Relaxed structures from a DFT study of HI adsorbed on bare α-Al2O3(0001)

They can include metastable forms and reference structures, such as a clean host or a free molecule. Learned potentials proposed many of the starting structures, and made any amorphous part.

A slab (Al56HIO84), relaxed in r2SCAN+rVV10 with the first 35 atoms held:
142
Lattice="12.5758 0 0 -6.2879 10.891 0 0 0 24" pbc="T T F"
Al 0.001 0 5
Al 8.085 1.556 5
Al 3.594 3.112 5
Al -0.897 4.668 5
Al 7.187 6.224 5
Al 2.696 7.78 5
Al -1.796 9.335 5
O 11.002 0.59 5.137
O 1.299 1.069 5.137
O 3.871 1.453 5.137
O 6.511 2.146 5.137
O 9.383 2.625 5.137
O -0.621 3.009 5.137
O 2.019 3.702 5.137
O 4.892 4.181 5.137
O 7.464 4.565 5.137
O -2.472 5.258 5.137
O 0.401 5.737 5.137
O 2.972 6.121 5.137
O 5.612 6.814 5.137
O -4.091 7.293 5.137
O -1.519 7.677 5.137
O 1.121 8.369 5.137
O 3.994 8.848 5.137
O 6.565 9.233 5.137
O -3.37 9.925 5.137
O -0.498 10.404 5.137
O 2.074 10.789 5.137
Al 5.391 1.038 6.002
Al 0.899 2.594 6.002
Al 8.984 4.149 6.002
Al 4.492 5.705 6.002
Al 0.001 7.261 6.002
Al -4.49 8.817 6.002
Al 3.594 10.373 6.002
Al 2.696 0.521 6.285
Al 10.777 2.072 6.284
Al 6.288 3.633 6.289
Al 1.802 5.179 6.279
Al -2.702 6.744 6.286
Al 5.397 8.297 6.284
Al 0.9 9.861 6.283
O 4.276 0.068 7.277
O 6.791 0.558 7.28
O 9.585 0.925 7.284
O -0.218 1.622 7.283
O 2.295 2.122 7.274
O 5.104 2.486 7.273
O 7.87 3.173 7.282
O 10.378 3.664 7.276
O 0.599 4.065 7.294
O 3.373 4.735 7.276
O 5.897 5.229 7.277
O 8.699 5.602 7.278
O -1.105 6.279 7.287
O 1.402 6.798 7.279
O 4.216 7.156 7.269
O 6.986 7.847 7.274
O -3.064 8.339 7.3
O -0.288 8.711 7.294
O 2.459 9.381 7.3
O 4.987 9.895 7.281
O -4.774 10.268 7.283
Al 8.075 1.557 8.184
Al 3.6 3.112 8.172
Al -0.934 4.646 8.185
Al 7.189 6.229 8.182
Al 2.738 7.758 8.155
Al -1.793 9.373 8.196
Al 6.287 10.885 8.179
Al 0.003 7.259 8.483
Al 5.39 1.055 8.6
Al 0.894 2.588 8.583
Al 8.966 4.147 8.597
Al 4.51 5.698 8.624
Al -4.487 8.813 8.6
Al 3.582 10.382 8.597
O 2.19 3.59 9.446
O 4.706 4.063 9.444
O 2.95 6.353 9.441
O 5.807 6.723 9.443
O 8.355 0.097 9.491
O 11.173 0.486 9.476
O 1.113 0.976 9.472
O 3.873 1.667 9.475
O 6.687 2.042 9.483
O 9.2 2.524 9.479
O -0.604 3.245 9.485
O 7.468 4.777 9.476
O -2.296 5.138 9.466
O 8.311 7.196 9.481
O -1.431 7.838 9.55
O 3.783 8.748 9.458
O 6.571 9.442 9.476
O -3.177 9.809 9.484
O -0.69 10.322 9.477
O 0.243 5.738 9.553
O 1.197 8.181 9.619
Al 1.855 5.136 10.405
Al 2.693 0.549 10.479
Al 10.773 2.078 10.484
Al 6.269 3.663 10.495
Al -2.735 6.724 10.521
Al 5.394 8.271 10.493
Al 0.88 9.892 10.545
Al 2.769 7.798 10.749
Al 12.572 0.003 10.755
Al 8.079 1.574 10.764
Al 3.613 3.154 10.767
Al -0.914 4.671 10.8
Al 7.144 6.216 10.771
Al -1.815 9.383 10.813
Al -0.082 7.32 11.052
O 3.217 4.711 11.55
O 4.082 0.014 11.648
O 9.601 1.141 11.63
O -0.394 1.54 11.618
O 2.472 2.039 11.611
O 5.11 2.713 11.636
O 7.68 3.092 11.631
O -2.034 3.562 11.642
O 0.646 4.271 11.61
O 6.011 5.131 11.592
O 8.678 5.802 11.638
O -1.294 6.216 11.586
O 4.229 7.309 11.58
O 6.786 7.755 11.628
O -2.94 8.245 11.62
O -0.287 8.936 11.612
O 2.314 9.302 11.627
O 5.16 9.784 11.615
O -4.769 10.488 11.62
O 6.96 0.478 11.656
O 1.526 6.701 11.65
Al 5.387 1.067 11.848
Al 0.901 2.611 11.813
Al 8.969 4.154 11.843
Al -4.507 8.83 11.821
Al 3.597 10.38 11.835
Al 4.501 5.703 12.231
H 1.668 6.396 12.558
I 4.148 5.759 14.743

A slab (Al56HIO84), relaxed in r2SCAN+rVV10 with the first 35 atoms held:
142
Lattice="12.5758 0 0 -6.2879 10.891 0 0 0 24" pbc="T T F"
Al 0.001 0 5
Al 8.085 1.556 5
Al 3.594 3.112 5
Al -0.897 4.668 5
Al 7.187 6.224 5
Al 2.696 7.78 5
Al -1.796 9.335 5
O 11.002 0.59 5.137
O 1.299 1.069 5.137
O 3.871 1.453 5.137
O 6.511 2.146 5.137
O 9.383 2.625 5.137
O -0.621 3.009 5.137
O 2.019 3.702 5.137
O 4.892 4.181 5.137
O 7.464 4.565 5.137
O -2.472 5.258 5.137
O 0.401 5.737 5.137
O 2.972 6.121 5.137
O 5.612 6.814 5.137
O -4.091 7.293 5.137
O -1.519 7.677 5.137
O 1.121 8.369 5.137
O 3.994 8.848 5.137
O 6.565 9.233 5.137
O -3.37 9.925 5.137
O -0.498 10.404 5.137
O 2.074 10.789 5.137
Al 5.391 1.038 6.002
Al 0.899 2.594 6.002
Al 8.984 4.149 6.002
Al 4.492 5.705 6.002
Al 0.001 7.261 6.002
Al -4.49 8.817 6.002
Al 3.594 10.373 6.002
Al 2.693 0.52 6.281
Al 10.782 2.075 6.285
Al 6.291 3.633 6.284
Al 1.795 5.188 6.284
Al -2.694 6.74 6.283
Al 5.39 8.299 6.283
Al 0.902 9.853 6.284
O 4.279 0.062 7.288
O 6.791 0.564 7.286
O 9.597 0.934 7.279
O -0.211 1.619 7.278
O 2.306 2.117 7.28
O 5.099 2.487 7.286
O 7.863 3.169 7.288
O 10.378 3.676 7.274
O 0.617 4.048 7.282
O 3.376 4.734 7.28
O 5.891 5.227 7.281
O 8.691 5.6 7.28
O -1.112 6.289 7.28
O 1.403 6.789 7.281
O 4.204 7.157 7.282
O 6.971 7.838 7.28
O -3.089 8.335 7.277
O -0.285 8.72 7.286
O 2.482 9.399 7.28
O 4.998 9.895 7.279
O -4.776 10.264 7.276
Al 0.004 0 8.171
Al 8.096 1.552 8.18
Al 3.585 3.123 8.16
Al -0.901 4.667 8.172
Al 7.184 6.218 8.178
Al 2.697 7.783 8.179
Al -1.797 9.323 8.173
Al 5.391 1.04 8.562
Al 0.888 2.603 8.614
Al 8.984 4.152 8.588
Al 4.49 5.715 8.59
Al 0.006 7.259 8.591
Al -4.5 8.801 8.576
Al 3.604 10.375 8.588
O -0.635 3.235 9.441
O 8.38 0.109 9.471
O 11.19 0.484 9.467
O 1.134 0.967 9.451
O 3.87 1.656 9.496
O 6.657 2.023 9.509
O 9.194 2.531 9.477
O 2.212 3.571 9.493
O 4.709 4.087 9.469
O 7.469 4.772 9.479
O -2.303 5.154 9.475
O 0.221 5.644 9.473
O 2.98 6.326 9.484
O 5.789 6.705 9.478
O 8.302 7.196 9.477
O -1.505 7.896 9.478
O 1.299 8.264 9.481
O 3.816 8.754 9.476
O 6.586 9.444 9.478
O -3.19 9.798 9.452
O -0.683 10.338 9.508
Al 2.679 0.471 10.362
Al 10.811 2.088 10.471
Al 6.29 3.643 10.485
Al 1.781 5.173 10.497
Al -2.692 6.741 10.476
Al 5.397 8.312 10.475
Al 0.924 9.851 10.484
Al 3.593 3.155 10.725
Al -0.885 4.662 10.748
Al 0.011 0.043 10.76
Al 8.116 1.56 10.765
Al 7.187 6.23 10.76
Al 2.702 7.775 10.759
Al -1.793 9.338 10.768
O 4.065 0.017 11.593
O 7 0.441 11.623
Al 5.426 1.037 11.567
O 9.632 1.143 11.62
O -0.361 1.573 11.574
O 5.079 2.694 11.618
O 7.688 3.085 11.622
O -2.014 3.568 11.624
O 0.626 4.223 11.589
O 3.198 4.642 11.631
O 6.061 5.121 11.626
O 8.706 5.81 11.625
O -1.293 6.197 11.614
O 1.575 6.675 11.629
O 4.223 7.372 11.628
O 6.791 7.756 11.626
O -2.923 8.242 11.622
O -0.274 8.924 11.629
O 2.319 9.306 11.624
O 5.189 9.802 11.621
O -4.742 10.498 11.6
O 2.409 2.041 11.71
Al 8.989 4.154 11.793
Al 4.491 5.716 11.807
Al 0.002 7.263 11.799
Al -4.497 8.832 11.784
Al 3.613 10.378 11.804
Al 0.746 2.667 12.305
H 2.828 1.617 12.476
I 0.98 2.514 14.806

A slab (Al56HIO84), relaxed in r2SCAN+rVV10 with the first 35 atoms held:
142
Lattice="12.5758 0 0 -6.2879 10.891 0 0 0 24" pbc="T T F"
Al 0.001 0 5
Al 8.085 1.556 5
Al 3.594 3.112 5
Al -0.897 4.668 5
Al 7.187 6.224 5
Al 2.696 7.78 5
Al -1.796 9.335 5
O 11.002 0.59 5.137
O 1.299 1.069 5.137
O 3.871 1.453 5.137
O 6.511 2.146 5.137
O 9.383 2.625 5.137
O -0.621 3.009 5.137
O 2.019 3.702 5.137
O 4.892 4.181 5.137
O 7.464 4.565 5.137
O -2.472 5.258 5.137
O 0.401 5.737 5.137
O 2.972 6.121 5.137
O 5.612 6.814 5.137
O -4.091 7.293 5.137
O -1.519 7.677 5.137
O 1.121 8.369 5.137
O 3.994 8.848 5.137
O 6.565 9.233 5.137
O -3.37 9.925 5.137
O -0.498 10.404 5.137
O 2.074 10.789 5.137
Al 5.391 1.038 6.002
Al 0.899 2.594 6.002
Al 8.984 4.149 6.002
Al 4.492 5.705 6.002
Al 0.001 7.261 6.002
Al -4.49 8.817 6.002
Al 3.594 10.373 6.002
Al 2.695 0.52 6.284
Al 10.781 2.075 6.284
Al 6.289 3.631 6.284
Al 1.797 5.186 6.284
Al -2.694 6.742 6.284
Al 5.391 8.299 6.284
Al 0.899 9.854 6.283
O 4.277 0.062 7.283
O 6.792 0.561 7.283
O 9.593 0.934 7.283
O -0.216 1.618 7.28
O 2.301 2.116 7.279
O 5.102 2.491 7.283
O 7.869 3.174 7.283
O 10.381 3.674 7.278
O 0.612 4.047 7.279
O 3.382 4.733 7.278
O 5.895 5.229 7.282
O 8.695 5.602 7.282
O -1.113 6.285 7.282
O 1.403 6.785 7.283
O 4.205 7.159 7.283
O 6.972 7.84 7.282
O -3.088 8.339 7.283
O -0.287 8.713 7.283
O 2.48 9.397 7.283
O 4.996 9.896 7.282
O -4.777 10.265 7.278
Al 0.006 0.002 8.174
Al 8.085 1.557 8.178
Al 3.59 3.115 8.174
Al -0.898 4.663 8.174
Al 7.188 6.224 8.178
Al 2.696 7.78 8.178
Al -1.796 9.335 8.177
Al 5.388 1.039 8.581
Al 0.899 2.594 8.601
Al 8.984 4.15 8.581
Al 4.493 5.705 8.579
Al 0.001 7.258 8.58
Al -4.49 8.817 8.581
Al 3.596 10.374 8.579
O 8.377 0.103 9.482
O 11.173 0.476 9.48
O 1.114 0.962 9.463
O 3.882 1.66 9.48
O 6.682 2.031 9.481
O 9.199 2.535 9.482
O -0.621 3.223 9.462
O 2.206 3.596 9.461
O 4.709 4.094 9.483
O 7.477 4.771 9.48
O -2.303 5.143 9.482
O 0.217 5.644 9.478
O 2.988 6.326 9.484
O 5.784 6.699 9.482
O 8.301 7.2 9.48
O -1.505 7.882 9.48
O 1.292 8.253 9.481
O 3.809 8.759 9.482
O 6.579 9.436 9.481
O -3.2 9.811 9.482
O -0.683 10.313 9.481
Al 2.685 0.529 10.477
Al 10.794 2.079 10.474
Al 6.286 3.631 10.478
Al 1.794 5.172 10.475
Al -2.691 6.739 10.477
Al 5.393 8.302 10.478
Al 0.898 9.854 10.477
Al 0.007 0.013 10.753
Al 8.089 1.558 10.76
Al 3.58 3.111 10.755
Al -0.888 4.657 10.755
Al 7.189 6.224 10.76
Al 2.694 7.776 10.76
Al -1.799 9.339 10.759
O 6.966 0.449 11.623
O 9.61 1.143 11.625
O -0.388 1.535 11.611
O 2.455 2.011 11.611
O 5.106 2.699 11.622
O 7.685 3.08 11.624
O -2.011 3.558 11.632
O 0.63 4.234 11.606
O 3.191 4.633 11.633
O 6.07 5.115 11.624
O 8.708 5.809 11.624
O -1.295 6.184 11.621
O 1.576 6.665 11.625
O 4.216 7.367 11.624
O 6.788 7.748 11.624
O -2.914 8.226 11.624
O -0.278 8.921 11.622
O 2.294 9.302 11.622
O 5.175 9.789 11.623
O -4.769 10.48 11.63
O -2.201 10.863 11.624
Al 5.389 1.039 11.734
Al 8.987 4.149 11.732
Al 4.493 5.705 11.717
Al 0 7.259 11.731
Al -4.49 8.819 11.737
Al 3.595 10.372 11.718
Al 0.897 2.594 11.967
I 0.595 2.488 14.757
H 1.815 3.495 15.099

A slab (Al56HIO84), relaxed in r2SCAN+rVV10 with the first 35 atoms held:
142
Lattice="12.5758 0 0 -6.2879 10.891 0 0 0 24" pbc="T T F"
Al 0.001 0 5
Al 8.085 1.556 5
Al 3.594 3.112 5
Al -0.897 4.668 5
Al 7.187 6.224 5
Al 2.696 7.78 5
Al -1.796 9.335 5
O 11.002 0.59 5.137
O 1.299 1.069 5.137
O 3.871 1.453 5.137
O 6.511 2.146 5.137
O 9.383 2.625 5.137
O -0.621 3.009 5.137
O 2.019 3.702 5.137
O 4.892 4.181 5.137
O 7.464 4.565 5.137
O -2.472 5.258 5.137
O 0.401 5.737 5.137
O 2.972 6.121 5.137
O 5.612 6.814 5.137
O -4.091 7.293 5.137
O -1.519 7.677 5.137
O 1.121 8.369 5.137
O 3.994 8.848 5.137
O 6.565 9.233 5.137
O -3.37 9.925 5.137
O -0.498 10.404 5.137
O 2.074 10.789 5.137
Al 5.391 1.038 6.002
Al 0.899 2.594 6.002
Al 8.984 4.149 6.002
Al 4.492 5.705 6.002
Al 0.001 7.261 6.002
Al -4.49 8.817 6.002
Al 3.594 10.373 6.002
Al 2.692 0.516 6.284
Al 10.78 2.077 6.288
Al 6.294 3.623 6.279
Al 1.789 5.188 6.285
Al -2.687 6.741 6.284
Al 5.392 8.306 6.283
Al 0.899 9.856 6.285
O 4.274 0.066 7.283
O 6.787 0.566 7.274
O 9.595 0.929 7.274
O -0.215 1.617 7.282
O 2.294 2.108 7.276
O 5.09 2.509 7.295
O 7.865 3.179 7.276
O 10.388 3.673 7.277
O 0.615 4.046 7.278
O 3.387 4.724 7.287
O 5.893 5.242 7.279
O 8.707 5.6 7.269
O -1.098 6.291 7.274
O 1.427 6.783 7.3
O 4.203 7.156 7.294
O 6.95 7.825 7.3
O -3.097 8.339 7.281
O -0.283 8.712 7.283
O 2.479 9.403 7.277
O 4.995 9.893 7.28
O -4.787 10.26 7.284
Al 12.567 0.001 8.184
Al 8.092 1.556 8.172
Al 3.557 3.09 8.185
Al -0.896 4.673 8.182
Al 7.229 6.203 8.155
Al 2.698 7.817 8.196
Al -1.797 9.329 8.178
Al 4.495 5.703 8.482
Al 5.386 1.032 8.583
Al 0.881 2.591 8.597
Al 9.001 4.142 8.624
Al 0.005 7.257 8.6
Al -4.502 8.826 8.597
Al 3.593 10.39 8.6
O 6.681 2.034 9.446
O 9.197 2.507 9.444
O 7.441 4.798 9.441
O -2.278 5.167 9.443
O 8.364 0.111 9.475
O 11.178 0.486 9.483
O 1.115 0.969 9.479
O 3.887 1.69 9.485
O -0.617 3.221 9.476
O 2.196 3.582 9.466
O 0.227 5.64 9.481
O 3.061 6.282 9.55
O 8.275 7.192 9.458
O -1.514 7.886 9.476
O 1.314 8.254 9.484
O 3.801 8.766 9.477
O 6.559 9.432 9.491
O -3.199 9.821 9.476
O -0.684 10.311 9.472
O 4.734 4.182 9.553
O 5.688 6.625 9.62
Al 6.347 3.58 10.405
Al 2.688 0.522 10.483
Al 10.761 2.107 10.495
Al 1.756 5.168 10.521
Al -2.69 6.715 10.492
Al 5.371 8.336 10.545
Al 0.897 9.884 10.479
Al 7.26 6.242 10.749
Al -0.006 0.018 10.764
Al 8.104 1.598 10.767
Al 3.578 3.115 10.8
Al -0.94 4.661 10.771
Al 2.676 7.827 10.813
Al -1.8 9.338 10.755
Al 4.41 5.764 11.051
O 7.708 3.155 11.55
O 6.963 0.483 11.611
O 9.601 1.157 11.636
O -0.405 1.536 11.631
O 2.457 2.006 11.642
O 5.137 2.716 11.61
O 10.502 3.575 11.592
O 0.594 4.247 11.638
O 3.197 4.66 11.586
O 8.72 5.753 11.58
O -1.299 6.199 11.628
O 1.551 6.689 11.62
O 4.205 7.38 11.612
O 6.805 7.745 11.627
O -2.925 8.228 11.615
O -0.278 8.932 11.62
O 2.285 9.349 11.648
O -4.771 10.476 11.63
O -2.191 10.875 11.617
O 6.017 5.146 11.65
O 5.163 9.813 11.656
Al 5.392 1.055 11.812
Al 0.884 2.599 11.842
Al -0.016 7.274 11.82
Al -4.488 8.824 11.835
Al 3.59 10.402 11.847
Al 8.992 4.147 12.232
H 6.16 4.844 12.559
I 8.638 4.205 14.744

A slab (Al56HIO84), relaxed in r2SCAN+rVV10 with the first 35 atoms held:
142
Lattice="12.5758 0 0 -6.2879 10.891 0 0 0 24" pbc="T T F"
Al 0.001 0 5
Al 8.085 1.556 5
Al 3.594 3.112 5
Al -0.897 4.668 5
Al 7.187 6.224 5
Al 2.696 7.78 5
Al -1.796 9.335 5
O 11.002 0.59 5.137
O 1.299 1.069 5.137
O 3.871 1.453 5.137
O 6.511 2.146 5.137
O 9.383 2.625 5.137
O -0.621 3.009 5.137
O 2.019 3.702 5.137
O 4.892 4.181 5.137
O 7.464 4.565 5.137
O -2.472 5.258 5.137
O 0.401 5.737 5.137
O 2.972 6.121 5.137
O 5.612 6.814 5.137
O -4.091 7.293 5.137
O -1.519 7.677 5.137
O 1.121 8.369 5.137
O 3.994 8.848 5.137
O 6.565 9.233 5.137
O -3.37 9.925 5.137
O -0.498 10.404 5.137
O 2.074 10.789 5.137
Al 5.391 1.038 6.002
Al 0.899 2.594 6.002
Al 8.984 4.149 6.002
Al 4.492 5.705 6.002
Al 0.001 7.261 6.002
Al -4.49 8.817 6.002
Al 3.594 10.373 6.002
Al 2.695 0.523 6.284
Al 10.776 2.07 6.284
Al 6.292 3.63 6.288
Al 1.803 5.182 6.283
Al -2.703 6.742 6.279
Al 5.392 8.298 6.285
Al 0.904 9.86 6.285
O 4.273 0.073 7.277
O 6.791 0.558 7.278
O 9.591 0.919 7.274
O -0.212 1.626 7.281
O 2.298 2.129 7.283
O 5.102 2.491 7.282
O 7.869 3.171 7.277
O 10.378 3.663 7.269
O 0.608 4.072 7.3
O 3.377 4.732 7.28
O 5.889 5.23 7.273
O 8.703 5.604 7.276
O -1.1 6.28 7.279
O 1.401 6.786 7.294
O 4.21 7.155 7.277
O 6.979 7.844 7.274
O -3.066 8.341 7.295
O -0.296 8.709 7.287
O 2.467 9.376 7.3
O 4.993 9.893 7.283
O -4.774 10.27 7.283
Al -0.004 0.005 8.178
Al 8.089 1.553 8.182
Al 3.599 3.121 8.184
Al -0.937 4.643 8.155
Al 7.184 6.218 8.172
Al 2.727 7.759 8.196
Al -1.796 9.378 8.185
Al -0.002 7.26 8.482
Al 5.398 1.054 8.597
Al 0.913 2.599 8.597
Al 8.968 4.138 8.623
Al 4.508 5.697 8.6
Al -4.493 8.824 8.583
Al 3.589 10.371 8.6
O 9.207 2.502 9.443
O 7.454 4.786 9.444
O -2.26 5.162 9.44
O 8.303 7.201 9.446
O 8.365 0.097 9.481
O 11.18 0.481 9.476
O 1.123 0.973 9.476
O 3.875 1.663 9.479
O 6.691 2.037 9.476
O -0.603 3.242 9.458
O 2.195 3.608 9.491
O 4.714 4.081 9.483
O 2.997 6.329 9.476
O 5.796 6.705 9.474
O 1.216 8.212 9.55
O 3.797 8.739 9.483
O 6.578 9.441 9.472
O -3.175 9.793 9.485
O -0.69 10.312 9.466
O 0.2 5.765 9.619
O -1.439 7.814 9.552
Al -2.767 6.717 10.405
Al 2.702 0.524 10.483
Al 10.754 2.086 10.492
Al 6.327 3.631 10.495
Al 1.839 5.184 10.544
Al 5.417 8.286 10.478
Al 0.904 9.899 10.521
Al -0.919 4.596 10.749
Al 0.005 0.003 10.754
Al 8.1 1.597 10.771
Al 3.612 3.109 10.764
Al 7.214 6.187 10.766
Al 2.747 7.772 10.813
Al -1.785 9.348 10.8
Al 0.094 7.303 11.05
O 6.975 0.475 11.638
O 9.612 1.138 11.627
O -0.394 1.532 11.615
O 2.476 2.007 11.63
O 5.126 2.696 11.631
O 7.727 3.121 11.592
O 10.504 3.576 11.58
O 0.611 4.238 11.627
O 6.083 5.111 11.635
O 8.76 5.751 11.55
O -1.246 6.221 11.649
O 1.595 6.673 11.612
O 4.26 7.351 11.648
O 6.818 7.732 11.611
O -2.911 8.197 11.61
O -0.257 8.905 11.586
O 2.323 9.316 11.62
O 5.18 9.778 11.62
O -4.756 10.464 11.617
O -2.185 10.873 11.642
O 3.223 4.626 11.655
Al 5.402 1.048 11.842
Al 0.904 2.588 11.834
Al 4.519 5.694 11.846
Al -4.476 8.807 11.81
Al 3.613 10.381 11.82
Al 8.978 4.143 12.232
H -1.577 6.255 12.557
I 9.204 4.416 14.744

A slab (Al56HIO84), relaxed in r2SCAN+rVV10 with the first 35 atoms held:
142
Lattice="12.5758 0 0 -6.2879 10.891 0 0 0 24" pbc="T T F"
Al 0.001 0 5
Al 8.085 1.556 5
Al 3.594 3.112 5
Al -0.897 4.668 5
Al 7.187 6.224 5
Al 2.696 7.78 5
Al -1.796 9.335 5
O 11.002 0.59 5.137
O 1.299 1.069 5.137
O 3.871 1.453 5.137
O 6.511 2.146 5.137
O 9.383 2.625 5.137
O -0.621 3.009 5.137
O 2.019 3.702 5.137
O 4.892 4.181 5.137
O 7.464 4.565 5.137
O -2.472 5.258 5.137
O 0.401 5.737 5.137
O 2.972 6.121 5.137
O 5.612 6.814 5.137
O -4.091 7.293 5.137
O -1.519 7.677 5.137
O 1.121 8.369 5.137
O 3.994 8.848 5.137
O 6.565 9.233 5.137
O -3.37 9.925 5.137
O -0.498 10.404 5.137
O 2.074 10.789 5.137
Al 5.391 1.038 6.002
Al 0.899 2.594 6.002
Al 8.984 4.149 6.002
Al 4.492 5.705 6.002
Al 0.001 7.261 6.002
Al -4.49 8.817 6.002
Al 3.594 10.373 6.002
Al 2.692 0.514 6.284
Al 10.783 2.074 6.288
Al 6.295 3.626 6.282
Al 1.788 5.187 6.279
Al -2.692 6.742 6.285
Al 5.396 8.305 6.285
Al 0.898 9.858 6.284
O 4.28 0.07 7.282
O 6.789 0.573 7.284
O 9.593 0.935 7.282
O -0.215 1.616 7.277
O 2.294 2.108 7.269
O 5.099 2.517 7.3
O 7.868 3.176 7.281
O 10.381 3.674 7.274
O 0.618 4.048 7.276
O 3.391 4.724 7.279
O 5.893 5.23 7.294
O 8.701 5.599 7.277
O -1.106 6.288 7.274
O 1.425 6.785 7.295
O 4.195 7.154 7.287
O 6.958 7.821 7.3
O -3.092 8.337 7.283
O -0.282 8.714 7.283
O 2.476 9.408 7.277
O 4.994 9.893 7.279
O -4.781 10.254 7.274
Al 8.091 1.565 8.184
Al 3.555 3.087 8.155
Al -0.901 4.663 8.172
Al 7.219 6.203 8.196
Al 2.695 7.823 8.185
Al -1.801 9.341 8.178
Al -6.284 10.888 8.182
Al 4.489 5.704 8.482
Al 5.404 1.044 8.597
Al 0.884 2.582 8.623
Al 8.999 4.142 8.6
Al -0.001 7.268 8.583
Al -4.496 8.816 8.6
Al 3.601 10.389 8.597
O 1.123 0.947 9.443
O -0.63 3.231 9.444
O 2.232 3.606 9.441
O 0.218 5.645 9.446
O 8.367 0.107 9.479
O 11.183 0.481 9.476
O 3.889 1.687 9.458
O 6.686 2.053 9.491
O 9.205 2.525 9.483
O 7.489 4.774 9.477
O -2.288 5.149 9.475
O 5.707 6.657 9.55
O 8.288 7.184 9.484
O -1.507 7.886 9.472
O 1.317 8.238 9.485
O 3.801 8.756 9.466
O 6.568 9.432 9.481
O -3.192 9.816 9.477
O -0.674 10.309 9.476
O 4.691 4.21 9.619
O 3.052 6.258 9.553
Al 1.725 5.162 10.405
Al 2.67 0.53 10.492
Al 10.818 2.076 10.495
Al 6.33 3.629 10.545
Al -2.667 6.73 10.479
Al 5.395 8.344 10.521
Al 0.906 9.859 10.483
Al 3.573 3.041 10.748
Al 0.016 0.042 10.771
Al 8.104 1.554 10.764
Al -0.87 4.631 10.767
Al 7.238 6.217 10.813
Al 2.707 7.792 10.8
Al -1.791 9.339 10.754
Al 4.585 5.747 11.051
O 6.968 0.452 11.63
O 9.618 1.141 11.631
O -0.357 1.565 11.591
O 2.42 2.021 11.581
O 5.102 2.682 11.627
O -2.001 3.555 11.636
O 0.676 4.195 11.551
O 3.245 4.665 11.65
O 6.087 5.117 11.612
O 8.751 5.796 11.648
O -1.266 6.177 11.612
O 1.581 6.642 11.61
O 4.235 7.35 11.586
O 6.814 7.761 11.62
O -2.904 8.223 11.62
O -0.265 8.908 11.618
O 2.306 9.317 11.642
O 5.178 9.811 11.638
O -4.761 10.474 11.628
O -2.191 10.867 11.615
O 7.715 3.071 11.655
Al 5.395 1.032 11.834
Al 9.011 4.139 11.845
Al 0.015 7.252 11.811
Al -4.471 8.826 11.819
Al 3.606 10.384 11.841
Al 0.893 2.587 12.232
H 2.913 4.693 12.559
I 1.113 2.86 14.745

A slab (Al56HIO84), relaxed in r2SCAN+rVV10 with the first 35 atoms held:
142
Lattice="12.5758 0 0 -6.2879 10.891 0 0 0 24" pbc="T T F"
Al 0.001 0 5
Al 8.085 1.556 5
Al 3.594 3.112 5
Al -0.897 4.668 5
Al 7.187 6.224 5
Al 2.696 7.78 5
Al -1.796 9.335 5
O 11.002 0.59 5.137
O 1.299 1.069 5.137
O 3.871 1.453 5.137
O 6.511 2.146 5.137
O 9.383 2.625 5.137
O -0.621 3.009 5.137
O 2.019 3.702 5.137
O 4.892 4.181 5.137
O 7.464 4.565 5.137
O -2.472 5.258 5.137
O 0.401 5.737 5.137
O 2.972 6.121 5.137
O 5.612 6.814 5.137
O -4.091 7.293 5.137
O -1.519 7.677 5.137
O 1.121 8.369 5.137
O 3.994 8.848 5.137
O 6.565 9.233 5.137
O -3.37 9.925 5.137
O -0.498 10.404 5.137
O 2.074 10.789 5.137
Al 5.391 1.038 6.002
Al 0.899 2.594 6.002
Al 8.984 4.149 6.002
Al 4.492 5.705 6.002
Al 0.001 7.261 6.002
Al -4.49 8.817 6.002
Al 3.594 10.373 6.002
Al 2.695 0.522 6.289
Al 10.785 2.067 6.279
Al 6.281 3.632 6.285
Al 1.804 5.186 6.284
Al -2.693 6.75 6.283
Al 5.39 8.3 6.286
Al 0.896 9.851 6.284
O 4.277 0.061 7.282
O 6.785 0.552 7.276
O 9.582 0.953 7.295
O -0.22 1.623 7.276
O 2.304 2.117 7.277
O 5.107 2.49 7.278
O 7.878 3.168 7.287
O 10.384 3.686 7.279
O 0.623 4.044 7.269
O 3.393 4.735 7.274
O 5.919 5.228 7.3
O 8.695 5.6 7.294
O -1.134 6.269 7.3
O 1.394 6.783 7.282
O 4.209 7.157 7.283
O 6.971 7.848 7.277
O -3.09 8.338 7.28
O -0.296 8.704 7.284
O 2.477 9.401 7.283
O 4.99 9.901 7.274
O -4.777 10.265 7.274
Al 0.007 0 8.172
Al 8.049 1.535 8.185
Al 3.596 3.117 8.182
Al -0.856 4.647 8.155
Al 7.189 6.261 8.196
Al 2.694 7.773 8.179
Al -1.805 9.336 8.184
Al 8.986 4.147 8.483
Al 5.373 1.036 8.597
Al 0.917 2.586 8.624
Al 4.496 5.702 8.6
Al -0.011 7.27 8.597
Al -4.491 8.834 8.6
Al 3.59 10.367 8.583
O 11.173 0.478 9.446
O 1.113 0.951 9.444
O -0.644 3.242 9.441
O 2.214 3.611 9.443
O 8.379 0.134 9.485
O 3.875 1.665 9.476
O 6.687 2.026 9.466
O 4.718 4.084 9.481
O 7.552 4.726 9.55
O 0.19 5.636 9.458
O 2.978 6.33 9.477
O 5.806 6.698 9.484
O 8.293 7.21 9.477
O -1.526 7.876 9.491
O 1.292 8.265 9.476
O 3.807 8.755 9.472
O 6.568 9.446 9.475
O -3.194 9.821 9.484
O -0.681 10.304 9.479
O 9.226 2.627 9.553
O -2.396 5.069 9.62
Al 10.839 2.025 10.405
Al 2.676 0.551 10.495
Al 6.248 3.612 10.521
Al 1.801 5.159 10.493
Al -2.713 6.78 10.545
Al 5.388 8.328 10.479
Al 0.892 9.858 10.484
Al -0.824 4.686 10.749
Al 0.02 0.042 10.767
Al 8.069 1.56 10.8
Al 3.551 3.105 10.771
Al 7.168 6.272 10.813
Al 2.691 7.782 10.755
Al -1.802 9.353 10.764
Al 8.901 4.208 11.051
O 6.949 0.45 11.642
O 9.629 1.16 11.61
O -0.376 1.599 11.55
O 2.418 2.019 11.592
O 5.085 2.691 11.638
O 7.689 3.104 11.587
O 0.636 4.197 11.58
O 3.193 4.643 11.628
O 6.043 5.133 11.62
O 8.696 5.824 11.612
O -1.279 6.19 11.627
O 1.567 6.672 11.615
O 4.214 7.376 11.621
O 6.777 7.793 11.648
O -0.28 8.92 11.63
O 2.301 9.319 11.618
O 5.167 9.818 11.612
O -4.771 10.492 11.636
O -2.201 10.871 11.632
O -2.067 3.59 11.651
O -2.921 8.258 11.656
Al 5.376 1.043 11.842
Al 4.475 5.718 11.821
Al 0.004 7.268 11.835
Al -4.494 8.846 11.847
Al 3.596 10.39 11.812
Al 0.908 2.592 12.232
H 10.647 3.285 12.559
I 0.561 2.65 14.744
